Relaxed surfaces of Hg3Zr3Os4Hf3 (R3m)

Miller indices refer to the conventional cell with roughly a = 4.7 Å, c = 37.5 Å. A slab's termination, or an adsorbate's site, needn't be the most stable one. Unless it was free, the lattice is the bulk crystal's, which may come from another functional.

A (0001) slab (6 Hf, 6 Hg, 8 Os and 6 Zr atoms), relaxed in RPBE with the first 13 atoms held:
26
Lattice="4.7077 0 0 0 8.154 0 0 0 28.4044" pbc="T T F"
Hg 0 8.145 6.108
Zr 2.354 6.771 7.839
Zr 0 2.733 7.859
Os 2.354 1.361 8.787
Os 0 5.431 8.782
Hf 2.354 4.074 9.54
Hf 0 8.152 9.536
Os 0 2.718 10.554
Os 2.354 6.795 10.554
Hf 2.354 1.359 11.436
Hf 0 5.436 11.436
Hg 0 0 12.545
Hg 2.354 4.077 12.545
Zr 0 2.719 13.697
Zr 2.354 6.795 13.698
Os 2.354 1.365 14.617
Os 0 5.438 14.598
Hf 2.354 4.085 15.58
Hf 0 8.148 15.586
Os 0 2.717 16.377
Os 2.354 6.805 16.376
Zr 2.354 1.358 17.317
Zr 0 5.436 17.353
Hg 0 2.95 19.326
Hg 0 7.931 19.251
Hg 2.354 5.365 19.463

A (0001) slab with H added as an adsorbate (1 H, 12 Hf, 12 Hg, 16 Os and 12 Zr atoms), relaxed in RPBE with the first 26 atoms held:
53
Lattice="4.7077 8.154 0 -4.7077 8.154 0 0 0 28.4044" pbc="T T F"
Hg -2.354 5.369 6.456
Hg 2.354 5.369 6.456
Hg 0 2.95 6.591
Hg 0 11.104 6.591
Hg 0 7.932 6.66
Hg 0 16.086 6.66
Zr 0 5.439 8.564
Zr -2.354 9.505 8.601
Zr 2.354 9.505 8.601
Zr 0 13.593 8.564
Os 0 2.713 9.54
Os -2.354 6.805 9.543
Os 2.354 6.805 9.543
Os 0 10.867 9.54
Hf 0 0 10.329
Hf -2.354 4.077 10.329
Hf 2.354 4.077 10.329
Hf 0 8.154 10.329
Os 0 5.436 11.315
Os -2.354 9.513 11.315
Os 2.354 9.513 11.315
Os 0 13.59 11.315
Zr 0 2.718 12.221
Zr -2.354 6.795 12.221
Zr 2.354 6.795 12.221
Zr 0 10.872 12.221
Hg 0 0.007 13.371
Hg -2.35 4.07 13.382
Hg 2.35 4.07 13.382
Hg 0 8.166 13.39
Hf 0 5.437 14.464
Hf -2.357 9.508 14.485
Hf 2.357 9.508 14.485
Hf 0 13.59 14.452
Os 0 2.75 15.366
Os -2.35 6.778 15.364
Os 2.35 6.778 15.364
Os 0 10.855 15.362
Hf 0 0.012 16.36
Hf 0 8.16 16.386
Hf -2.345 12.207 16.381
Hf 2.345 12.207 16.381
Os -2.353 9.496 17.136
Os 2.353 9.496 17.136
Os 0 13.584 17.116
Os 0 5.37 17.156
Zr 0 2.729 18.072
Zr -2.43 6.764 18.054
Zr 2.43 6.764 18.054
Zr 0 10.872 18.068
H 0 6.746 18.241
Hg 0 16.298 19.856
Hg 0 9.685 21.029

A (0001) slab with H added as an adsorbate (1 H, 12 Hf, 12 Hg, 16 Os and 12 Zr atoms), relaxed in RPBE with the first 26 atoms held:
53
Lattice="4.7077 8.154 0 -4.7077 8.154 0 0 0 28.4044" pbc="T T F"
Hg -2.354 5.369 6.456
Hg 2.354 5.369 6.456
Hg 0 2.95 6.591
Hg 0 11.104 6.591
Hg 0 7.932 6.66
Hg 0 16.086 6.66
Zr 0 5.439 8.564
Zr -2.354 9.505 8.601
Zr 2.354 9.505 8.601
Zr 0 13.593 8.564
Os 0 2.713 9.54
Os -2.354 6.805 9.543
Os 2.354 6.805 9.543
Os 0 10.867 9.54
Hf 0 0 10.329
Hf -2.354 4.077 10.329
Hf 2.354 4.077 10.329
Hf 0 8.154 10.329
Os 0 5.436 11.315
Os -2.354 9.513 11.315
Os 2.354 9.513 11.315
Os 0 13.59 11.315
Zr 0 2.718 12.221
Zr -2.354 6.795 12.221
Zr 2.354 6.795 12.221
Zr 0 10.872 12.221
Hg 0 -0.001 13.361
Hg 0 8.158 13.39
Hg -2.335 12.222 13.38
Hg 2.335 12.222 13.38
Hf 0 5.428 14.43
Hf -2.356 9.51 14.474
Hf 2.356 9.51 14.474
Hf 0 13.597 14.477
Os 0 2.734 15.372
Os -2.316 6.783 15.36
Os 2.316 6.783 15.36
Os 0 10.885 15.369
Hf -2.353 4.078 16.376
Hf 2.353 4.078 16.376
Hf 0 8.171 16.384
Hf 0 16.296 16.354
Os -2.362 9.506 17.125
Os 2.362 9.506 17.125
Os 0 13.594 17.127
Os 0 5.448 17.191
Zr 0 2.672 18.068
Zr -2.375 6.824 18.088
Zr 2.375 6.824 18.088
Zr 0 10.905 18.064
H 0 4.765 18.767
Hg 0 8.227 19.841
Hg 0 16.256 19.946

A (0001) slab with H added as an adsorbate (1 H, 12 Hf, 12 Hg, 16 Os and 12 Zr atoms), relaxed in RPBE with the first 26 atoms held:
53
Lattice="4.7077 8.154 0 -4.7077 8.154 0 0 0 28.4044" pbc="T T F"
Hg -2.354 5.369 6.456
Hg 2.354 5.369 6.456
Hg 0 2.95 6.591
Hg 0 11.104 6.591
Hg 0 7.932 6.66
Hg 0 16.086 6.66
Zr 0 5.439 8.564
Zr -2.354 9.505 8.601
Zr 2.354 9.505 8.601
Zr 0 13.593 8.564
Os 0 2.713 9.54
Os -2.354 6.805 9.543
Os 2.354 6.805 9.543
Os 0 10.867 9.54
Hf 0 0 10.329
Hf -2.354 4.077 10.329
Hf 2.354 4.077 10.329
Hf 0 8.154 10.329
Os 0 5.436 11.315
Os -2.354 9.513 11.315
Os 2.354 9.513 11.315
Os 0 13.59 11.315
Zr 0 2.718 12.221
Zr -2.354 6.795 12.221
Zr 2.354 6.795 12.221
Zr 0 10.872 12.221
Hg -2.354 4.084 13.359
Hg 2.354 4.085 13.381
Hg -4.704 8.151 13.384
Hg -0.003 8.151 13.384
Hf 0.001 5.434 14.47
Hf -2.354 9.51 14.469
Hf 2.354 9.509 14.455
Hf -0.001 13.588 14.47
Os 0.001 2.705 15.367
Os -2.354 6.817 15.358
Os 2.354 6.775 15.36
Os -0.001 10.859 15.367
Hf -2.354 4.089 16.341
Hf 2.354 4.076 16.373
Hf 0.009 8.129 16.383
Hf -0.009 16.283 16.383
Os 0 5.414 17.129
Os -2.354 9.444 17.147
Os 2.354 9.513 17.114
Os 0 13.568 17.129
Zr -0.097 2.72 18.052
Zr -2.354 6.756 18.088
Zr 2.354 6.759 18.088
Zr 0.097 10.874 18.052
H -2.354 10.847 18.201
Hg 0.005 8.114 19.828
Hg -0.005 16.268 19.828

A (0001) slab (12 Hf, 12 Hg, 16 Os and 12 Zr atoms), relaxed in RPBE with the first 26 atoms held:
52
Lattice="4.7077 8.154 0 -4.7077 8.154 0 0 0 28.4044" pbc="T T F"
Hg -2.354 5.369 6.456
Hg 2.354 5.369 6.456
Hg 0 2.95 6.591
Hg 0 11.104 6.591
Hg 0 7.932 6.66
Hg 0 16.086 6.66
Zr 0 5.439 8.564
Zr -2.354 9.505 8.601
Zr 2.354 9.505 8.601
Zr 0 13.593 8.564
Os 0 2.713 9.54
Os -2.354 6.805 9.543
Os 2.354 6.805 9.543
Os 0 10.867 9.54
Hf 0 0 10.329
Hf -2.354 4.077 10.329
Hf 2.354 4.077 10.329
Hf 0 8.154 10.329
Os 0 5.436 11.315
Os -2.354 9.513 11.315
Os 2.354 9.513 11.315
Os 0 13.59 11.315
Zr 0 2.718 12.221
Zr -2.354 6.795 12.221
Zr 2.354 6.795 12.221
Zr 0 10.872 12.221
Hg 0.001 0.002 13.383
Hg -0.001 8.156 13.383
Hg -2.354 12.224 13.373
Hg 2.354 12.227 13.372
Hf 0.001 5.437 14.469
Hf -2.354 9.508 14.483
Hf 2.354 9.509 14.48
Hf -0.001 13.591 14.469
Os 0 2.718 15.364
Os -2.354 6.788 15.355
Os 2.354 6.789 15.355
Os 0 10.872 15.364
Hf 0 8.15 16.385
Hf -2.354 12.223 16.37
Hf 2.354 12.224 16.368
Hf 0 16.304 16.385
Os 0 5.428 17.127
Os -2.354 9.512 17.129
Os 2.354 9.513 17.127
Os 0 13.582 17.127
Zr -0.001 2.737 18.057
Zr -2.354 6.756 18.071
Zr 2.354 6.756 18.073
Zr 0.001 10.891 18.057
Hg -0.001 8.142 19.775
Hg 0.001 16.296 19.775
